Relaxed surfaces of Cd2Al2Te5 (C2)

Miller indices refer to the conventional cell with roughly a = 13.7 Å, b = 6.2 Å, c = 9.7 Å, beta = 135.0°. A slab's termination, or an adsorbate's site, needn't be the most stable one. Unless it was free, the lattice is the bulk crystal's, which may come from another functional.

A (001) slab (4 Al, 4 Cd and 10 Te atoms), relaxed in r2SCAN+rVV10:
18
Lattice="6.2213 0 0 -3.1107 6.7613 0 0 0 26.9049" pbc="T T F"
Te -1.658 5.129 7.009
Cd -0.368 3.156 8.33
Te 4.572 0.673 8.446
Al 3.329 5.677 9.146
Te 1.845 3.566 10.027
Al 3.258 1.36 10.621
Te -1.656 6.369 11.38
Cd -0.067 4.164 12.176
Te 4.772 1.794 12.678
Te 1.662 4.967 14.226
Cd 3.043 2.597 14.729
Te 1.455 0.392 15.525
Al 0.147 5.401 16.284
Te -1.265 3.195 16.878
Al 0.219 1.085 17.759
Te 1.462 6.088 18.459
Cd 2.743 3.606 18.575
Te 1.453 1.632 19.896

A (30-2) slab (10 Al, 10 Cd and 25 Te atoms), relaxed in r2SCAN+rVV10:
45
Lattice="6.2213 0 0 0 21.8488 0 0 0 23.5143" pbc="T T F"
Te 4.474 16.715 6.799
Te 4.617 8.17 6.981
Te 4.659 3.882 7.094
Te 4.973 21.21 7.314
Te 4.558 12.537 7.527
Al 3.61 6.101 7.863
Cd 3.432 1.551 8.031
Al 3.445 14.768 7.99
Cd 3.476 18.911 7.998
Te 1.533 10.612 9.222
Cd 6.14 3.905 9.527
Cd 5.726 8.704 9.453
Al 0.013 12.705 9.478
Te 1.317 15.027 9.48
Te 1.621 6.219 9.551
Al 6.207 21.32 9.62
Te 1.353 19.073 9.798
Te 1.457 1.603 9.897
Te 4.617 17.223 11.524
Cd 2.876 10.541 11.659
Te 4.498 21.55 11.656
Al 3.103 6.224 11.761
Te 4.797 12.768 11.757
Al 3.103 19.311 11.753
Te 4.498 3.985 11.859
Cd 2.876 14.994 11.855
Te 4.617 8.312 11.99
Te 1.457 2.084 13.618
Te 1.353 6.462 13.717
Al 6.207 4.215 13.894
Te 1.317 10.508 14.034
Al 0.013 12.83 14.037
Te 1.621 19.316 13.964
Cd 6.14 21.631 13.988
Cd 5.726 16.831 14.061
Te 1.533 14.923 14.292
Cd 3.432 2.135 15.484
Cd 3.476 6.624 15.517
Al 3.445 10.767 15.524
Al 3.61 19.434 15.651
Te 4.558 12.998 15.987
Te 4.973 4.325 16.201
Te 4.659 21.653 16.42
Te 4.617 17.366 16.534
Te 4.474 8.821 16.715

A (20-1) slab (4 Al, 4 Cd and 10 Te atoms), relaxed in r2SCAN+rVV10:
18
Lattice="6.2213 0 0 -3.1107 7.0123 0 0 0 26.9517" pbc="T T F"
Te -1.675 4.962 7.037
Te 4.682 0.844 8.377
Al 3.624 3.171 8.474
Cd -0.311 5.903 9.243
Te 1.646 3.697 10.133
Cd -0.125 1.41 10.748
Te -1.505 6.458 11.713
Al 3.165 4.436 12.213
Te 4.515 2.293 12.941
Te 1.404 5.237 14.011
Al 0.055 3.094 14.739
Te 1.606 1.072 15.239
Cd 2.985 6.12 16.203
Te -1.464 3.833 16.819
Cd 2.8 1.627 17.709
Al 0.513 4.359 18.477
Te 1.571 6.686 18.574
Te 1.435 2.568 19.915
